Relaxed structures from a DFT study of an interstitial O2 molecule in amorphous InGaZnO4 of low density (5.24 g/cm³)

They can include metastable forms and reference structures, such as a clean host or a free molecule. Learned potentials proposed many of the starting structures, and made any amorphous part.

A periodic cell (Ga24In24O98Zn24, charge -2), relaxed in HSE06:
170
Lattice="13.4749 0 0 0 13.4749 0 0 0 13.4749" pbc="T T T"
O 8.248 3.667 0.226
In 7.076 5.463 0.228
O 2.744 5.5 0.269
O 9.755 11.957 0.332
O 10.884 1.395 0.424
O 5.494 7.185 0.433
Zn 11.974 6.001 0.556
O 1.367 8.847 0.555
O 13.302 0.106 0.756
Zn 10.356 8.947 0.886
O 11.603 4.096 1.02
O 2.768 0.439 1.106
In 1.361 6.878 1.109
O 8.546 9.504 1.268
O 10.648 7.075 1.39
Zn 0.246 10.14 1.409
In 9.645 2.812 1.516
O 1.457 3.724 1.83
Ga 1.175 13.091 1.843
Zn 8.948 12.83 1.904
Zn 11.752 0.666 2.006
O 11.997 9.513 2.014
O 7.627 5.963 2.115
O 13.177 6.276 2.271
Zn 5.08 6.877 2.257
O 1.435 11.35 2.296
O 7.224 11.745 2.296
Zn 9.494 5.936 2.485
O 9.328 1.048 2.62
In 13.037 3.996 2.593
O 5.172 4.941 2.561
O 2.868 6.744 2.563
In 3.195 4.456 2.821
Ga 3.338 0.907 2.862
Ga 8.286 10.27 2.868
O 9.553 4.016 3.189
O 12.53 12.734 3.229
O 12.12 2.114 3.309
In 11.775 7.669 3.293
O 9.621 11.477 3.397
O 1.716 0.279 3.494
O 3.648 2.55 3.543
In 7.036 4.585 3.548
O 4.861 0.135 3.556
In 11.668 10.916 3.614
Ga 6.177 12.362 3.645
O 6.828 2.619 3.838
O 10.161 6.669 4.102
O 4.937 7.567 4.087
Zn 8.35 1.53 4.209
Ga 3.147 7.112 4.33
O 7.983 9.278 4.41
O 5.51 10.834 4.442
In 1.367 11.813 4.399
Zn 5.221 1.963 4.542
O 10.978 9.259 4.536
O 12.95 4.304 4.623
O 0.087 10.194 4.574
In 10.877 3.315 4.795
O 2.829 5.328 4.795
In 12.508 0.527 4.918
O 7.428 13.158 4.901
O 12.904 7.321 5.167
In 6.137 8.76 5.212
Zn 9.206 12.15 5.249
O 7.682 5.59 5.261
O 2.24 8.253 5.376
O 9.35 2.257 5.647
Ga 0.459 8.756 5.607
Ga 9.511 9.219 5.58
O 10.747 13.179 5.577
Ga 9.426 6.127 5.731
Ga 12.516 5.674 5.827
Ga 4.547 11.185 5.949
O 2.841 11.727 5.878
O 0.46 12.91 5.979
O 10.828 4.998 6.115
O 12.185 2.089 6.243
Zn 0.265 3.176 6.315
O 5.466 1.42 6.446
Ga 3.114 4.558 6.405
Ga 6.747 0.109 6.597
O 4.925 4.312 6.571
O 9.584 7.756 6.623
O 4.618 9.471 6.597
O 9.336 10.728 6.599
O 2.206 2.952 6.707
O 6.691 7.732 7.013
In 10.233 1.079 7.096
In 6.675 5.511 7.103
O 5.712 12.113 7.055
O 0.03 4.934 7.159
Zn 2.829 8.749 7.176
O 0.879 9.193 7.385
In 1.808 12.619 7.5
Ga 5.474 2.836 7.621
O 8.189 0.253 7.683
O 7.136 3.452 7.803
O 2.648 5.601 7.882
O 8.697 5.617 7.895
Zn 8.552 7.551 8.209
Zn 5.531 8.663 8.233
Zn 10.167 11.235 8.272
Ga 2.52 2.38 8.471
O 10.765 13.093 8.513
O 10.005 2.678 8.57
Ga 8.669 3.942 8.697
Ga 0.994 5.147 8.672
O 3.656 8.22 8.828
O 3.488 11.742 8.762
Ga 5.308 11.814 8.845
O 2.087 0.671 8.854
O 4.255 2.776 9.016
O 5.952 5.93 9.064
In 0.017 9.812 9.072
O 0.623 11.846 9.198
O 1.29 3.44 9.357
In 3.978 6.237 9.356
O 5.947 10.157 9.385
Ga 8.181 13.123 9.429
O 11.585 10.397 9.468
Zn 12.383 12.896 9.503
O 0.259 6.37 9.723
O 8.73 11.391 9.691
O 6.338 13.011 9.749
O 8.457 8.473 9.821
O 12.328 1.31 10.007
Ga 10.594 1.857 10.079
Ga 7.601 10.061 10.199
O 8.184 4.182 10.444
In 2.478 12.413 10.449
Zn 0.252 2.399 10.542
O 9.13 0.708 10.622
Zn 3.647 9.025 10.65
Zn 6.982 5.688 10.697
O 3.366 5.054 10.898
O 0.002 8.933 11.021
In 4.621 3.361 11.162
O 5.003 7.787 11.204
Ga 0.594 7.046 11.317
O 2.587 10.472 11.314
O 6.172 2.084 11.424
Zn 5.863 0.191 11.564
Zn 9.08 8.086 11.633
In 11.75 10.328 11.575
O 11.773 12.516 11.628
O 10.32 2.723 11.666
O 2.272 7.747 11.718
O 3.983 13.264 11.705
O 1.333 0.039 11.866
In 8.12 2.649 11.876
O 7.406 9.832 12.029
O 5.73 4.909 12.193
O 7.809 6.78 12.175
O 0.094 3.053 12.3
Ga 1.398 9.497 12.307
O 3.114 2.542 12.446
O 10.527 8.99 12.413
In 9.999 0.053 12.515
In 4.074 6.391 12.464
Zn 6.393 8.259 12.52
Ga 13.329 12.728 12.633
O 7.322 12.946 12.664
Ga 2.876 0.755 12.769
Zn 11.778 2.918 12.914
O 0.04 6.268 12.884
O 0.021 10.871 12.863
O 8.035 0.643 13.2
In 1.678 3.871 13.192
Zn 8.127 10.991 13.384
